Relaxed structures from a DFT study of an adatom of Fe on free-standing monolayer 2H-WSe2

They can include metastable forms and reference structures, such as a clean host or a free molecule. Learned potentials proposed many of the starting structures, and made any amorphous part.

A slab (FeSe72W36, charge +2, net moment 4 μB), relaxed in r2SCAN+rVV10:
109
Lattice="19.7951 0 0 -9.8975 17.143 0 0 0 19" pbc="T T F"
Se 6.599 1.909 7.15
Se 9.899 1.907 7.14
Se 13.196 1.907 7.149
Se 4.953 4.759 7.149
Se 8.249 4.762 7.138
Se 11.547 4.763 7.138
Se 14.845 4.76 7.149
Se -3.3 7.618 7.142
Se 0.001 7.611 7.148
Se 3.301 7.617 7.143
Se 6.601 7.618 7.14
Se 9.899 7.617 7.138
Se 13.195 7.618 7.14
Se -4.949 10.475 7.142
Se -1.651 10.475 7.14
Se 1.651 10.476 7.14
Se 4.952 10.475 7.142
Se 8.251 10.474 7.149
Se 11.546 10.476 7.149
Se -3.305 13.338 7.148
Se 0.001 13.334 7.14
Se 3.304 13.336 7.147
Se -1.65 16.192 7.143
Se 1.65 16.193 7.142
Se 0.003 1.902 7.198
Se 3.302 1.906 7.168
Se 16.492 1.909 7.161
Se -1.653 4.753 7.163
Se 1.656 4.755 7.162
Se -6.607 13.334 7.163
Se 6.605 13.334 7.163
Se 9.899 13.327 7.161
Se -8.248 16.194 7.198
Se -4.951 16.199 7.162
Se 4.953 16.196 7.163
Se 8.248 16.191 7.199
W 3.32 0.016 8.848
W 6.608 0.006 8.818
W 9.898 0.002 8.808
W 13.188 0.004 8.817
W 16.479 0.025 8.845
W 1.674 2.867 8.848
W 4.956 2.861 8.828
W 8.254 2.861 8.81
W 11.544 2.863 8.809
W 14.839 2.86 8.825
W 18.123 2.858 8.842
W 0.002 5.71 8.824
W 3.31 5.718 8.818
W 6.605 5.716 8.81
W 9.897 5.714 8.806
W 13.193 5.715 8.809
W 16.489 5.721 8.817
W -1.65 8.57 8.809
W 1.652 8.573 8.809
W 4.951 8.57 8.808
W 8.252 8.565 8.809
W 11.546 8.568 8.809
W 14.844 8.57 8.808
W -3.3 11.428 8.809
W -0.001 11.428 8.806
W 3.302 11.426 8.809
W 6.598 11.419 8.817
W 9.897 11.42 8.825
W 13.2 11.418 8.817
W -4.951 14.289 8.824
W -1.647 14.286 8.809
W 1.649 14.288 8.809
W 4.947 14.285 8.824
W 8.261 14.258 8.844
W 11.536 14.265 8.842
W 9.895 17.141 8.852
Se 3.327 1.921 10.512
Se 6.617 1.91 10.485
Se 9.899 1.906 10.476
Se 13.18 1.909 10.484
Se 16.47 1.922 10.511
Se 0.002 1.972 10.515
Se -1.663 4.787 10.491
Se 1.666 4.792 10.496
Se 4.963 4.774 10.485
Se 8.253 4.764 10.477
Se 11.543 4.766 10.476
Se 14.836 4.773 10.484
Se -3.302 7.628 10.479
Se 0.001 7.626 10.479
Se 3.303 7.628 10.478
Se 6.601 7.619 10.476
Se 9.899 7.613 10.476
Se 13.195 7.618 10.476
Se -4.942 10.468 10.479
Se -1.648 10.476 10.474
Se 1.648 10.478 10.474
Se 4.944 10.468 10.479
Se 8.243 10.459 10.484
Se 11.552 10.461 10.484
Se -6.583 13.309 10.491
Se -3.292 13.33 10.479
Se 0.001 13.331 10.474
Se 3.291 13.328 10.48
Se 6.583 13.307 10.492
Se 9.9 13.301 10.511
Se -8.188 16.158 10.514
Se -4.914 16.189 10.496
Se -1.64 16.189 10.478
Se 1.641 16.19 10.479
Se 4.918 16.189 10.492
Se 8.182 16.152 10.508
Fe 9.874 17.128 11.862

A slab (FeSe72W36, net moment 2 μB), relaxed in r2SCAN+rVV10:
109
Lattice="19.7951 0 0 -9.8975 17.143 0 0 0 19" pbc="T T F"
Se 3.297 1.902 7.345
Se 6.593 1.907 7.32
Se 9.899 1.906 7.309
Se 13.204 1.907 7.319
Se 16.5 1.903 7.344
Se -1.648 4.749 7.333
Se 1.649 4.748 7.333
Se 4.948 4.755 7.32
Se 8.248 4.761 7.309
Se 11.548 4.762 7.309
Se 14.848 4.756 7.319
Se -3.299 7.617 7.309
Se 0 7.61 7.314
Se 3.299 7.616 7.309
Se 6.6 7.618 7.309
Se 9.897 7.619 7.309
Se 13.195 7.619 7.309
Se -4.951 10.478 7.309
Se -1.65 10.476 7.306
Se 1.651 10.475 7.306
Se 4.951 10.477 7.309
Se 8.253 10.48 7.32
Se 11.542 10.481 7.32
Se -6.608 13.341 7.333
Se -3.305 13.338 7.315
Se 0.001 13.335 7.306
Se 3.307 13.338 7.314
Se 6.609 13.341 7.333
Se 9.898 13.337 7.345
Se -4.96 16.196 7.334
Se -1.651 16.192 7.309
Se 1.653 16.192 7.309
Se 4.962 16.196 7.334
Se 0.001 1.876 7.412
Se -8.271 16.205 7.411
Se 8.273 16.204 7.411
W 3.321 0.019 9.022
W 6.608 0 8.983
W 9.899 0 8.973
W 13.19 0.001 8.983
W 16.478 0.021 9.02
W 1.678 2.863 9.02
W 4.952 2.858 8.999
W 8.251 2.859 8.976
W 11.546 2.859 8.976
W 14.845 2.859 8.998
W 18.119 2.866 9.021
W -3.303 5.721 8.982
W 0 5.715 8.993
W 3.304 5.72 8.983
W 6.601 5.715 8.976
W 9.898 5.714 8.973
W 13.195 5.716 8.976
W -4.948 8.572 8.973
W -1.65 8.572 8.973
W 1.651 8.572 8.973
W 4.949 8.571 8.973
W 8.248 8.569 8.976
W 11.546 8.569 8.976
W -6.595 11.421 8.982
W -3.298 11.428 8.974
W 0.001 11.429 8.97
W 3.298 11.428 8.974
W 6.595 11.421 8.983
W 9.898 11.425 8.999
W -4.946 14.285 8.993
W -1.647 14.286 8.974
W 1.649 14.286 8.974
W 4.948 14.285 8.993
W 8.255 14.258 9.021
W 11.541 14.258 9.02
W 0 -0.001 9.099
Se 9.899 1.904 10.64
Se 13.185 1.906 10.65
Se 4.957 4.773 10.65
Se 8.252 4.763 10.641
Se 11.545 4.764 10.64
Se 14.839 4.773 10.65
Se -3.301 7.628 10.641
Se 0 7.629 10.643
Se 3.301 7.628 10.642
Se 6.598 7.619 10.64
Se 9.898 7.615 10.64
Se 13.197 7.62 10.639
Se -4.942 10.47 10.642
Se -1.647 10.477 10.637
Se 1.648 10.477 10.637
Se 4.942 10.47 10.642
Se 11.553 10.464 10.65
Se -3.289 13.328 10.644
Se 0.001 13.331 10.637
Se 3.291 13.328 10.644
Se -1.639 16.188 10.642
Se 1.642 16.188 10.642
Se 3.32 1.916 10.69
Se 6.613 1.906 10.65
Se 16.477 1.917 10.689
Se -1.665 4.793 10.662
Se 1.665 4.791 10.661
Se 8.242 10.463 10.65
Se -6.579 13.305 10.661
Se 6.58 13.304 10.662
Se 9.898 13.31 10.689
Se -4.913 16.188 10.662
Se 4.916 16.189 10.661
Se 0 2.067 10.789
Se -8.109 16.11 10.789
Se 8.108 16.109 10.79
Fe -0.001 0.001 11.694

A slab (FeSe72W36, net moment 4 μB), relaxed in r2SCAN+rVV10:
109
Lattice="19.7951 0 0 -9.8975 17.143 0 0 0 19" pbc="T T F"
Se 0 1.899 7.095
Se 3.3 1.905 7.077
Se 6.598 1.905 7.072
Se 9.898 1.905 7.069
Se 13.198 1.905 7.072
Se 16.496 1.905 7.077
Se -1.65 4.758 7.078
Se 1.651 4.758 7.078
Se 4.949 4.761 7.072
Se 8.248 4.762 7.068
Se 11.548 4.762 7.068
Se 14.847 4.761 7.072
Se -3.298 7.618 7.07
Se 0.001 7.615 7.074
Se 3.3 7.618 7.07
Se 6.599 7.619 7.069
Se 9.898 7.619 7.068
Se 13.197 7.619 7.068
Se -4.949 10.477 7.07
Se -1.649 10.476 7.07
Se 1.651 10.476 7.07
Se 4.95 10.477 7.07
Se 8.25 10.477 7.072
Se 11.547 10.477 7.072
Se -6.602 13.335 7.078
Se -3.302 13.335 7.074
Se 0 13.334 7.07
Se 3.303 13.335 7.074
Se 6.603 13.335 7.078
Se 9.898 13.333 7.077
Se -8.252 16.193 7.094
Se -4.952 16.194 7.078
Se -1.65 16.191 7.07
Se 1.651 16.191 7.07
Se 4.952 16.193 7.078
Se 8.253 16.193 7.094
W 3.305 0.009 8.749
W 6.602 0.002 8.738
W 9.898 0 8.734
W 13.194 0.002 8.738
W 16.49 0.009 8.749
W 1.661 2.857 8.749
W 4.952 2.859 8.74
W 8.249 2.858 8.734
W 11.546 2.858 8.734
W 14.844 2.859 8.739
W 18.135 2.858 8.749
W -3.302 5.716 8.738
W 0.001 5.712 8.742
W 3.303 5.717 8.738
W 6.6 5.715 8.734
W 9.898 5.714 8.733
W 13.196 5.715 8.734
W -4.948 8.571 8.734
W -1.649 8.571 8.736
W 1.651 8.572 8.736
W 4.95 8.571 8.735
W 8.249 8.57 8.734
W 11.547 8.57 8.734
W -6.597 11.425 8.738
W -3.299 11.428 8.736
W 0.001 11.429 8.735
W 3.3 11.428 8.736
W 6.599 11.425 8.738
W 9.898 11.425 8.74
W -4.95 14.287 8.742
W -1.649 14.286 8.736
W 1.65 14.286 8.736
W 4.952 14.287 8.742
W 8.254 14.276 8.749
W 11.543 14.276 8.749
W 0 0 8.758
Se 0 1.938 10.436
Se 3.311 1.911 10.419
Se 6.604 1.907 10.403
Se 9.898 1.906 10.399
Se 13.192 1.907 10.402
Se 16.485 1.911 10.419
Se -1.655 4.771 10.408
Se 1.656 4.771 10.409
Se 4.954 4.765 10.403
Se 8.25 4.763 10.399
Se 11.546 4.763 10.399
Se 14.842 4.765 10.402
Se -3.3 7.621 10.401
Se 0.001 7.621 10.402
Se 3.301 7.622 10.401
Se 6.6 7.619 10.4
Se 9.898 7.617 10.399
Se 13.197 7.618 10.399
Se -4.947 10.474 10.401
Se -1.648 10.476 10.401
Se 1.65 10.477 10.401
Se 4.948 10.474 10.401
Se 8.248 10.47 10.403
Se 11.548 10.47 10.403
Se -6.593 13.323 10.408
Se -3.297 13.332 10.402
Se 0.001 13.333 10.401
Se 3.298 13.332 10.402
Se 6.594 13.323 10.408
Se 9.898 13.321 10.419
Se -8.219 16.174 10.436
Se -4.937 16.191 10.408
Se -1.646 16.19 10.401
Se 1.647 16.19 10.401
Se 4.938 16.191 10.408
Se 8.22 16.174 10.436
Fe 0 0 11.932

A slab (FeSe72W36, net moment 4 μB), relaxed in r2SCAN+rVV10:
109
Lattice="19.7951 0 0 -9.8975 17.143 0 0 0 19" pbc="T T F"
Se 6.59 1.907 7.147
Se 9.894 1.905 7.132
Se 13.199 1.905 7.138
Se 4.945 4.755 7.149
Se 8.244 4.761 7.133
Se 11.544 4.761 7.127
Se 14.845 4.758 7.134
Se -3.298 7.617 7.127
Se 0.003 7.608 7.14
Se 3.3 7.614 7.139
Se 6.597 7.618 7.135
Se 9.894 7.619 7.13
Se 13.194 7.619 7.126
Se -4.95 10.478 7.128
Se -1.648 10.476 7.129
Se 1.654 10.476 7.134
Se 4.953 10.48 7.139
Se 8.25 10.48 7.144
Se 11.541 10.479 7.138
Se -3.306 13.339 7.137
Se 0.003 13.335 7.132
Se 3.312 13.34 7.144
Se -1.653 16.193 7.135
Se 1.654 16.192 7.134
Se 0.001 1.863 7.238
Se 3.29 1.901 7.178
Se 16.495 1.903 7.157
Se -1.647 4.747 7.154
Se 1.649 4.738 7.169
Se -6.611 13.341 7.156
Se 6.617 13.348 7.167
Se 9.894 13.338 7.166
Se -8.279 16.209 7.236
Se -4.966 16.201 7.164
Se 4.968 16.197 7.161
Se 8.292 16.216 7.241
W 6.607 0.003 8.81
W 9.899 0.001 8.797
W 13.192 0.003 8.806
W 16.486 0.03 8.842
W 4.952 2.859 8.826
W 8.249 2.859 8.801
W 11.543 2.86 8.796
W 14.839 2.862 8.811
W 18.11 2.858 8.835
W -0.001 5.712 8.819
W 3.304 5.718 8.815
W 6.6 5.715 8.803
W 9.896 5.714 8.794
W 13.192 5.716 8.793
W 16.488 5.72 8.8
W -4.949 8.571 8.79
W -1.65 8.571 8.795
W 1.65 8.572 8.801
W 4.95 8.572 8.802
W 8.248 8.568 8.8
W 11.546 8.568 8.795
W -3.298 11.427 8.795
W 0.001 11.429 8.795
W 3.301 11.429 8.803
W 6.599 11.424 8.812
W 9.898 11.422 8.817
W 13.199 11.418 8.802
W -4.948 14.285 8.817
W -1.648 14.286 8.798
W 1.651 14.287 8.8
W 4.954 14.289 8.823
W 11.536 14.256 8.841
W 3.311 0.018 8.855
W 1.667 2.854 8.86
W 8.266 14.27 8.853
W 0.011 0.001 8.961
Se 3.324 1.918 10.527
Se 6.613 1.907 10.478
Se 9.899 1.906 10.463
Se 13.183 1.911 10.469
Se 16.464 1.925 10.513
Se -1.669 4.787 10.48
Se 1.659 4.79 10.493
Se 4.959 4.772 10.48
Se 8.253 4.764 10.465
Se 11.545 4.764 10.46
Se 14.835 4.773 10.466
Se -3.303 7.626 10.46
Se -0.003 7.628 10.469
Se 3.301 7.628 10.471
Se 6.6 7.619 10.467
Se 9.899 7.615 10.462
Se 13.197 7.618 10.458
Se -4.943 10.468 10.461
Se -1.649 10.476 10.459
Se 1.648 10.478 10.464
Se 4.945 10.472 10.47
Se 8.247 10.462 10.475
Se 11.553 10.461 10.47
Se -6.58 13.302 10.482
Se -3.29 13.326 10.467
Se 0.001 13.332 10.462
Se 3.293 13.331 10.472
Se 6.587 13.313 10.492
Se 9.9 13.3 10.519
Se -4.914 16.185 10.489
Se -1.639 16.188 10.467
Se 1.644 16.191 10.466
Se 4.925 16.195 10.486
Se -0.025 2.029 10.586
Se -8.134 16.108 10.579
Se 8.157 16.149 10.592
Fe 0.008 0.003 11.874

A slab (FeSe72W36, charge +1, net moment 3 μB), relaxed in r2SCAN+rVV10:
109
Lattice="19.7951 0 0 -9.8975 17.143 0 0 0 19" pbc="T T F"
Se 0.001 1.909 7.188
Se 3.304 1.906 7.165
Se 6.6 1.907 7.159
Se 9.899 1.906 7.153
Se 13.198 1.907 7.159
Se 16.494 1.907 7.165
Se -1.652 4.761 7.164
Se 1.653 4.76 7.165
Se 4.951 4.76 7.159
Se 8.25 4.762 7.152
Se 11.547 4.762 7.152
Se 14.845 4.761 7.159
Se -3.3 7.619 7.154
Se 0 7.614 7.158
Se 3.3 7.618 7.154
Se 6.6 7.618 7.153
Se 9.898 7.618 7.152
Se 13.195 7.619 7.153
Se -4.95 10.476 7.154
Se -1.65 10.476 7.154
Se 1.65 10.476 7.153
Se 4.949 10.475 7.154
Se 8.249 10.474 7.158
Se 11.545 10.475 7.159
Se -6.6 13.331 7.165
Se -3.302 13.336 7.158
Se 0.001 13.334 7.154
Se 3.303 13.336 7.158
Se 6.6 13.331 7.164
Se 9.898 13.327 7.164
Se -8.244 16.187 7.188
Se -4.947 16.193 7.165
Se -1.648 16.192 7.154
Se 1.651 16.192 7.154
Se 4.95 16.194 7.166
Se 8.245 16.188 7.188
W 0.001 -0.001 8.833
W 3.317 0.014 8.841
W 6.606 0.002 8.825
W 9.899 0.001 8.82
W 13.192 0.002 8.825
W 16.481 0.015 8.841
W 1.672 2.863 8.841
W 4.954 2.858 8.831
W 8.251 2.859 8.821
W 11.546 2.86 8.821
W 14.844 2.86 8.831
W 18.126 2.865 8.841
W -3.304 5.719 8.824
W 0.001 5.712 8.829
W 3.305 5.718 8.825
W 6.602 5.714 8.82
W 9.898 5.714 8.819
W 13.194 5.715 8.821
W -4.95 8.571 8.819
W -1.651 8.572 8.82
W 1.651 8.571 8.82
W 4.95 8.57 8.819
W 8.249 8.568 8.82
W 11.546 8.568 8.821
W -3.3 11.428 8.821
W 0 11.429 8.819
W 3.299 11.428 8.82
W 6.597 11.421 8.824
W 9.897 11.423 8.831
W 13.198 11.422 8.825
W -4.949 14.286 8.829
W -1.649 14.287 8.821
W 1.65 14.287 8.82
W 4.95 14.286 8.829
W 8.252 14.263 8.841
W 11.543 14.263 8.841
Se 3.317 1.914 10.508
Se 6.61 1.907 10.491
Se 9.899 1.906 10.486
Se 13.188 1.907 10.491
Se 16.481 1.915 10.508
Se 0.001 1.958 10.501
Se -1.66 4.781 10.497
Se 1.66 4.78 10.497
Se 4.957 4.769 10.491
Se 8.252 4.763 10.486
Se 11.545 4.764 10.486
Se 14.84 4.77 10.491
Se -3.302 7.625 10.488
Se 0 7.624 10.488
Se 3.302 7.624 10.487
Se 6.599 7.618 10.486
Se 9.897 7.615 10.486
Se 13.196 7.619 10.486
Se -4.945 10.472 10.488
Se -1.649 10.477 10.485
Se 1.648 10.476 10.485
Se 4.945 10.471 10.487
Se 8.244 10.465 10.491
Se 11.549 10.466 10.491
Se -6.587 13.315 10.497
Se -3.294 13.331 10.488
Se 0.001 13.332 10.485
Se 3.295 13.331 10.488
Se 6.587 13.314 10.497
Se 9.898 13.314 10.508
Se -8.201 16.163 10.501
Se -4.926 16.19 10.497
Se -1.642 16.19 10.488
Se 1.645 16.19 10.488
Se 4.929 16.19 10.496
Se 8.202 16.162 10.501
Fe 0 -0.001 11.848

A slab (FeSe72W36, charge +1, net moment 3 μB), relaxed in r2SCAN+rVV10:
109
Lattice="19.7951 0 0 -9.8975 17.143 0 0 0 19" pbc="T T F"
Se 9.894 1.906 7.234
Se 13.199 1.905 7.244
Se 8.244 4.759 7.234
Se 11.543 4.759 7.228
Se 14.843 4.755 7.237
Se -3.299 7.617 7.224
Se 0.003 7.609 7.239
Se 3.301 7.614 7.237
Se 6.598 7.615 7.234
Se 9.894 7.616 7.228
Se 13.193 7.616 7.223
Se -4.95 10.476 7.224
Se -1.648 10.477 7.226
Se 1.655 10.476 7.231
Se 4.953 10.478 7.237
Se 8.25 10.477 7.244
Se 11.54 10.476 7.237
Se -3.306 13.341 7.238
Se 0.003 13.337 7.231
Se 3.312 13.34 7.245
Se -1.653 16.194 7.237
Se 1.654 16.193 7.236
Se 3.29 1.899 7.291
Se 6.588 1.907 7.253
Se 16.495 1.901 7.268
Se 1.652 4.741 7.272
Se -1.649 4.752 7.256
Se 4.947 4.751 7.253
Se -6.607 13.338 7.256
Se 6.614 13.344 7.268
Se 9.894 13.334 7.269
Se -4.965 16.202 7.272
Se 4.966 16.198 7.268
Se 0.001 1.876 7.357
Se -8.272 16.205 7.356
Se 8.285 16.211 7.358
W 6.609 0.002 8.917
W 9.898 0.001 8.9
W 13.189 0.003 8.913
W 4.952 2.858 8.938
W 8.25 2.859 8.906
W 11.542 2.86 8.9
W 14.838 2.861 8.921
W 18.104 2.873 8.949
W -0.001 5.715 8.921
W 3.307 5.722 8.917
W 6.601 5.714 8.906
W 9.896 5.713 8.895
W 13.19 5.715 8.894
W 16.485 5.724 8.901
W -1.651 8.572 8.893
W 1.652 8.573 8.899
W 4.951 8.571 8.9
W 8.248 8.565 8.9
W 11.545 8.565 8.894
W 14.844 8.57 8.888
W -3.299 11.426 8.893
W 0.001 11.429 8.893
W 3.301 11.428 8.902
W 6.598 11.42 8.913
W 9.898 11.418 8.921
W 13.2 11.414 8.901
W 11.54 14.241 8.948
W -4.948 14.283 8.921
W -1.647 14.286 8.899
W 1.65 14.287 8.902
W 4.953 14.288 8.927
W 3.32 0.015 8.974
W 16.477 0.028 8.96
W 1.674 2.867 8.974
W 8.263 14.255 8.96
W 0.01 0.006 9.058
Se 3.327 1.92 10.636
Se 6.618 1.907 10.585
Se 9.899 1.905 10.568
Se 13.178 1.911 10.576
Se 16.46 1.929 10.62
Se -1.676 4.807 10.587
Se 1.665 4.808 10.6
Se 4.961 4.777 10.586
Se 8.254 4.765 10.569
Se 11.543 4.765 10.563
Se 14.832 4.779 10.57
Se -3.305 7.631 10.56
Se -0.003 7.634 10.568
Se 3.302 7.633 10.572
Se 6.6 7.619 10.568
Se 9.899 7.613 10.563
Se 13.196 7.618 10.557
Se -4.941 10.464 10.56
Se -1.648 10.476 10.557
Se 1.647 10.478 10.563
Se 4.943 10.469 10.571
Se 8.244 10.456 10.576
Se 11.555 10.454 10.57
Se -6.572 13.287 10.587
Se -3.287 13.322 10.568
Se 0.001 13.329 10.563
Se 3.29 13.328 10.574
Se 6.581 13.301 10.597
Se 9.901 13.29 10.62
Se -4.901 16.18 10.6
Se -1.635 16.185 10.571
Se 1.641 16.189 10.571
Se 4.912 16.191 10.597
Se -0.029 2.088 10.69
Se -8.103 16.073 10.69
Se 8.136 16.126 10.681
Fe 0.024 0.013 11.777

A slab (FeSe72W36, charge +1, net moment 5 μB), relaxed in r2SCAN+rVV10:
109
Lattice="19.7951 0 0 -9.8975 17.143 0 0 0 19" pbc="T T F"
Se 3.301 1.904 7.049
Se 6.598 1.906 7.033
Se 9.898 1.905 7.024
Se 13.198 1.906 7.031
Se 16.494 1.905 7.043
Se -1.651 4.751 7.044
Se 1.653 4.751 7.045
Se 4.951 4.759 7.032
Se 8.249 4.761 7.023
Se 11.547 4.761 7.022
Se 14.845 4.759 7.03
Se -3.299 7.617 7.026
Se 0.001 7.61 7.032
Se 3.301 7.616 7.028
Se 6.6 7.618 7.024
Se 9.898 7.618 7.022
Se 13.196 7.618 7.023
Se -4.95 10.476 7.026
Se -1.65 10.475 7.026
Se 1.651 10.475 7.026
Se 4.951 10.476 7.027
Se 8.25 10.475 7.031
Se 11.546 10.476 7.031
Se -6.607 13.336 7.045
Se -3.306 13.337 7.033
Se 0 13.334 7.026
Se 3.306 13.337 7.033
Se 6.608 13.336 7.045
Se 9.898 13.33 7.043
Se -4.955 16.198 7.046
Se -1.651 16.192 7.028
Se 1.652 16.191 7.027
Se 4.957 16.196 7.045
Se 0.001 1.892 7.085
Se -8.258 16.197 7.085
Se 8.26 16.197 7.084
W 3.313 0.018 8.727
W 6.605 0.003 8.701
W 9.898 0.001 8.692
W 13.191 0.003 8.699
W 16.484 0.021 8.723
W 1.673 2.859 8.726
W 4.956 2.861 8.707
W 8.251 2.859 8.692
W 11.545 2.859 8.691
W 14.84 2.86 8.704
W 18.121 2.856 8.721
W 0.001 5.709 8.706
W 3.306 5.717 8.7
W 6.603 5.715 8.692
W 9.898 5.714 8.688
W 13.193 5.715 8.691
W 16.49 5.717 8.698
W -4.95 8.57 8.69
W -1.651 8.57 8.692
W 1.652 8.57 8.693
W 4.951 8.57 8.692
W 8.25 8.567 8.691
W 11.547 8.567 8.691
W -3.3 11.427 8.693
W 0 11.428 8.69
W 3.301 11.427 8.693
W 6.599 11.421 8.699
W 9.898 11.421 8.705
W 13.197 11.421 8.698
W -4.952 14.288 8.707
W -1.649 14.287 8.693
W 1.65 14.287 8.693
W 4.952 14.287 8.707
W 8.262 14.263 8.722
W 11.534 14.264 8.722
W 0 0 8.762
Se 3.327 1.92 10.396
Se 6.613 1.909 10.366
Se 9.899 1.906 10.358
Se 13.184 1.909 10.364
Se 16.469 1.92 10.394
Se -0.001 1.969 10.406
Se -1.662 4.781 10.372
Se 1.662 4.783 10.375
Se 4.96 4.771 10.366
Se 8.253 4.764 10.357
Se 11.544 4.764 10.356
Se 14.836 4.771 10.364
Se -3.302 7.624 10.36
Se 0 7.624 10.361
Se 3.303 7.625 10.361
Se 6.601 7.618 10.358
Se 9.898 7.614 10.357
Se 13.196 7.618 10.357
Se -4.945 10.47 10.36
Se -1.648 10.476 10.357
Se 1.649 10.476 10.357
Se 4.946 10.47 10.361
Se 8.246 10.462 10.364
Se 11.551 10.462 10.364
Se -6.588 13.313 10.372
Se -3.294 13.33 10.362
Se 0.001 13.331 10.357
Se 3.295 13.33 10.362
Se 6.589 13.313 10.373
Se 9.898 13.302 10.394
Se -8.194 16.156 10.406
Se -4.924 16.19 10.376
Se -1.641 16.189 10.361
Se 1.644 16.19 10.361
Se 4.927 16.191 10.374
Se 8.198 16.16 10.401
Fe 9.878 17.139 11.978

A slab (FeSe72W36, charge +1, net moment 5 μB), relaxed in r2SCAN+rVV10:
109
Lattice="19.7951 0 0 -9.8975 17.143 0 0 0 19" pbc="T T F"
Se 3.301 1.907 6.948
Se 6.599 1.905 6.939
Se 9.898 1.905 6.94
Se 13.196 1.907 6.948
Se 1.654 4.758 6.945
Se 4.95 4.761 6.938
Se 8.249 4.761 6.934
Se 11.547 4.761 6.939
Se 14.843 4.758 6.945
Se -3.3 7.615 6.942
Se 0.002 7.615 6.941
Se 3.3 7.618 6.935
Se 6.599 7.617 6.932
Se 9.898 7.617 6.933
Se 13.197 7.618 6.936
Se -4.949 10.477 6.937
Se -1.649 10.476 6.937
Se 1.651 10.477 6.937
Se 4.949 10.475 6.936
Se 8.249 10.474 6.936
Se 11.548 10.474 6.936
Se -6.603 13.338 6.946
Se -3.3 13.336 6.939
Se 0.003 13.336 6.94
Se 3.306 13.338 6.946
Se 6.6 13.33 6.945
Se 9.897 13.329 6.945
Se -4.954 16.194 6.947
Se -1.649 16.192 6.94
Se 1.656 16.195 6.947
Se 0.002 1.902 6.973
Se 16.496 1.902 6.973
Se -1.649 4.758 6.952
Se -8.257 16.197 6.962
Se 4.96 16.197 6.963
Se 8.249 16.19 6.982
W 0.01 -0.001 8.643
W 3.299 0.005 8.62
W 6.6 0.002 8.607
W 9.898 0.002 8.607
W 13.198 0.006 8.621
W 16.489 -0.001 8.643
W -1.648 2.868 8.629
W 1.668 2.866 8.617
W 4.955 2.859 8.609
W 8.249 2.859 8.604
W 11.543 2.859 8.609
W 14.83 2.866 8.618
W 0.004 5.713 8.613
W 3.304 5.718 8.606
W 6.601 5.714 8.6
W 9.896 5.714 8.601
W 13.193 5.718 8.607
W 16.493 5.713 8.613
W -1.649 8.571 8.604
W 1.653 8.572 8.603
W 4.951 8.569 8.6
W 8.248 8.568 8.599
W 11.546 8.569 8.6
W 14.844 8.572 8.603
W -3.299 11.429 8.603
W 0.002 11.429 8.603
W 3.301 11.427 8.604
W 6.598 11.421 8.606
W 9.9 11.42 8.606
W 13.196 11.426 8.604
W -4.949 14.287 8.609
W -1.649 14.287 8.605
W 1.652 14.287 8.609
W 4.956 14.284 8.619
W 8.249 14.256 8.615
W 11.542 14.285 8.619
Se 0.004 1.929 10.303
Se 3.318 1.911 10.284
Se 6.605 1.907 10.273
Se 9.892 1.906 10.273
Se 13.18 1.911 10.285
Se 16.494 1.928 10.302
Se -1.649 4.783 10.287
Se 1.663 4.777 10.279
Se 4.956 4.767 10.271
Se 8.248 4.764 10.268
Se 11.541 4.767 10.272
Se 14.835 4.777 10.28
Se -3.301 7.625 10.271
Se 0.003 7.625 10.271
Se 3.303 7.623 10.269
Se 6.6 7.617 10.266
Se 9.896 7.617 10.266
Se 13.193 7.623 10.269
Se -4.948 10.476 10.269
Se -1.649 10.477 10.268
Se 1.65 10.476 10.269
Se 4.947 10.468 10.27
Se 8.249 10.465 10.27
Se 11.55 10.468 10.27
Se -6.594 13.327 10.274
Se -3.297 13.332 10.271
Se 0 13.332 10.27
Se 3.297 13.327 10.275
Se 6.593 13.309 10.283
Se 9.905 13.309 10.282
Se -8.23 16.182 10.296
Se -4.941 16.19 10.276
Se -1.649 16.19 10.272
Se 1.644 16.19 10.277
Se 4.934 16.182 10.295
Se 8.249 16.157 10.298
Fe 18.15 0.852 12.068
